Relaxed crystal structures

SmAgSe2 (P-421m), relaxed in r2SCAN:
{"group": "P-42_1m", "cell": {"a": 6.858, "c": 4.386}, "sites": [["Ag", "2a", 0, 0, 0], ["Sm", "2c", 0, 0.5, 0.219], ["Se", "4e", 0.2017, 0.7017, 0.7296]]}
